Relaxed surfaces of AlMg2F7 (C2/m)

Miller indices refer to the conventional cell with roughly a = 10.9 Å, b = 3.7 Å, c = 6.0 Å, beta = 91.5°. A slab's termination, or an adsorbate's site, needn't be the most stable one. Unless it was free, the lattice is the bulk crystal's, which may come from another functional.

A (20-1) slab (3 Al, 21 F and 6 Mg atoms), relaxed in r2SCAN:
30
Lattice="3.7451 0 0 1.8725 7.9798 0 0 0 25.5156" pbc="T T F"
F 3.745 3.161 7.321
F 3.745 5.857 7.854
F 1.873 0.97 8.149
Mg 3.745 1.516 8.33
F 1.873 4.329 8.743
Al 3.745 4.296 8.698
F 1.873 7.679 9.189
Mg 3.745 7.187 9.26
F 3.745 2.825 9.716
F 3.745 5.375 10.216
F 3.745 7.668 11.209
F 1.873 2.235 11.954
Mg 3.745 5.749 12.172
F 1.873 5.325 12.275
Al 1.873 0.673 12.758
F 3.745 0.673 12.758
F 3.745 4 13.241
Mg 1.873 3.577 13.344
F 3.745 7.091 13.562
F 1.873 1.657 14.307
F 1.873 3.95 15.3
F 1.873 6.5 15.8
F 3.745 1.647 16.327
Mg 1.873 2.138 16.256
Al 1.873 5.029 16.818
F 3.745 4.997 16.772
Mg 1.873 7.81 17.186
F 1.873 0.376 17.366
F 1.873 3.468 17.662
F 1.873 6.164 18.194

A (100) slab (3 Al, 21 F and 6 Mg atoms), relaxed in r2SCAN:
30
Lattice="3.7451 0 0 0 5.936 0 0 0 29.1081" pbc="T T F"
F 0 2.602 7.12
F 1.873 0.442 7.415
Mg 1.873 2.388 7.548
F 1.873 4.031 8.668
F 0 5.816 9.087
Al 1.873 5.814 9.089
F 1.873 1.661 9.515
Mg 1.873 3.31 10.655
F 1.873 5.245 10.755
F 0 3.07 11.021
F 1.873 2.745 12.625
F 0 0.571 12.889
Mg 0 2.506 12.99
F 0 4.151 14.128
Al 0 0 14.554
F 1.873 0 14.554
F 0 1.786 14.98
Mg 0 3.43 16.118
F 0 5.365 16.219
F 1.873 3.191 16.483
F 0 2.866 18.087
F 1.873 0.691 18.353
Mg 1.873 2.627 18.453
F 1.873 4.275 19.593
F 0 0.12 20.021
Al 1.873 0.122 20.019
F 1.873 1.905 20.44
Mg 1.873 3.548 21.56
F 1.873 5.494 21.693
F 0 3.334 21.988

A (40-1) slab (5 Al, 35 F and 10 Mg atoms), relaxed in r2SCAN:
50
Lattice="3.7451 0 0 1.8725 12.9599 0 0 0 26.8676" pbc="T T F"
F 3.745 1.19 7.153
F 1.873 11.432 7.498
F 1.873 3.313 7.775
Mg 3.745 2.911 8.053
Al 1.873 12.951 8.444
F 1.873 0.015 8.49
F 3.745 9.617 8.976
Mg 1.873 10.203 8.972
F 3.745 1.483 9.555
F 3.745 6.628 9.628
F 3.745 3.975 9.768
F 1.873 11.87 9.881
F 1.873 8.742 10.365
Mg 3.745 8.313 10.577
F 1.873 5.42 10.904
Al 3.745 5.39 10.901
Mg 3.745 2.459 11.271
F 1.873 2.1 11.538
F 3.745 6.837 12.041
F 3.745 4.181 12.176
F 3.745 11.993 12.178
F 3.745 9.336 12.282
F 3.745 1.126 12.853
Mg 1.873 0.752 13.068
F 1.873 10.765 13.434
Al 3.745 10.765 13.434
Mg 3.745 7.818 13.8
F 1.873 7.445 14.014
F 3.745 12.194 14.585
F 1.873 4.39 14.691
F 3.745 9.538 14.689
F 1.873 1.734 14.827
F 3.745 6.471 15.329
Mg 1.873 6.112 15.596
Al 1.873 3.181 15.967
F 3.745 3.151 15.964
Mg 1.873 0.258 16.291
F 1.873 12.788 16.502
F 1.873 9.66 16.987
F 1.873 4.596 17.1
F 1.873 1.943 17.24
F 1.873 7.088 17.313
Mg 1.873 11.327 17.896
F 3.745 11.914 17.891
Al 1.873 8.58 18.424
F 3.745 8.556 18.377
Mg 1.873 5.66 18.814
F 3.745 5.258 19.093
F 1.873 10.099 19.37
F 1.873 7.381 19.715
